Relaxed point defects in CaMgO2 (Pmmn)

Each is one defect in a periodic cell, named by the atoms that it adds and removes. Nearby atoms may have rearranged, and its site needn't be the most stable one. Unless it was free, the lattice is the bulk crystal's, which may come from another functional.

One O vacancy (Ca24Mg24O47), relaxed in r2SCAN:
95
Lattice="0 9.1968 -6.3978 0 18.3936 0 9.4442 -9.1968 12.7956" pbc="T T T"
Mg 0.787 5.743 -2.457
O 0.787 8.056 -2.539
Mg 0.787 10.258 -2.464
Mg 0.787 15.034 -2.464
O 0.787 17.236 -2.539
Mg 0.787 19.548 -2.457
O 0.787 21.842 -2.548
O 2.36 5.746 -0.942
Ca 2.367 8.04 -0.854
O 2.374 10.34 -0.934
O 2.374 14.952 -0.934
Ca 2.367 17.251 -0.854
O 2.36 19.545 -0.942
Ca 2.36 21.842 -0.864
Ca 2.38 12.646 -0.848
Ca 0.787 1.147 0.867
O 0.787 3.449 0.931
O 3.929 3.449 0.945
Ca 0.787 5.751 0.867
Ca 3.939 5.752 0.859
O 3.941 8.05 0.94
O 0.787 8.051 0.936
Ca 0.787 10.347 0.855
Ca 3.939 10.345 0.864
O 0.787 12.646 0.94
O 3.939 12.646 0.943
Ca 0.787 14.944 0.855
Ca 3.939 14.946 0.864
O 0.787 17.24 0.936
O 3.941 17.241 0.94
Ca 3.939 19.539 0.859
Mg 2.373 3.449 2.442
Mg 2.368 -1.154 2.452
O 2.373 1.102 2.535
Mg 5.509 3.449 2.458
O 5.508 5.746 2.547
O 2.373 5.796 2.535
Mg 5.509 8.047 2.457
Mg 2.368 8.051 2.452
O 2.36 10.344 2.544
O 5.511 10.348 2.547
Mg 2.361 12.646 2.457
Mg 5.509 12.646 2.458
O 2.36 14.947 2.544
O 5.511 14.943 2.547
Mg 5.509 17.244 2.457
O 5.508 19.545 2.547
O 3.938 -1.16 3.855
Mg 3.932 1.144 3.943
O 3.933 3.449 3.856
O 7.084 3.449 3.852
Mg 3.932 5.754 3.943
Mg 7.082 5.751 3.942
O 7.08 8.036 3.855
O 3.938 8.058 3.855
Mg 3.936 10.343 3.942
Mg 7.086 10.34 3.943
O 3.934 12.646 3.852
O 7.085 12.646 3.856
Mg 3.936 14.948 3.942
Mg 7.086 14.951 3.943
O 7.08 17.255 3.855
Mg 7.082 19.54 3.942
Ca 5.509 -1.15 5.536
O 5.51 1.151 5.457
O 8.658 1.152 5.456
Ca 5.516 3.449 5.536
Ca 8.658 3.449 5.534
O 5.51 5.747 5.457
O 8.658 5.746 5.456
Ca 5.509 8.047 5.536
Ca 8.652 8.04 5.543
O 5.508 10.348 5.457
O 8.645 10.34 5.463
Ca 5.503 12.646 5.536
O 5.508 14.943 5.457
O 8.645 14.952 5.463
Ca 8.652 17.251 5.543
Ca 8.639 12.646 5.55
Ca 7.079 -3.447 7.262
O 7.077 -1.152 7.338
Ca 7.079 1.145 7.257
O 7.089 3.449 7.343
Ca 7.079 5.752 7.257
O 7.077 8.05 7.338
Ca 7.079 10.345 7.262
O 7.079 12.646 7.34
Mg 8.65 -1.154 8.85
Mg 8.645 3.449 8.84
Mg 8.65 8.051 8.85
O 8.658 -3.447 8.942
O 8.645 1.102 8.933
O 8.645 5.796 8.933
O 8.658 10.344 8.942
Mg 8.657 12.646 8.854
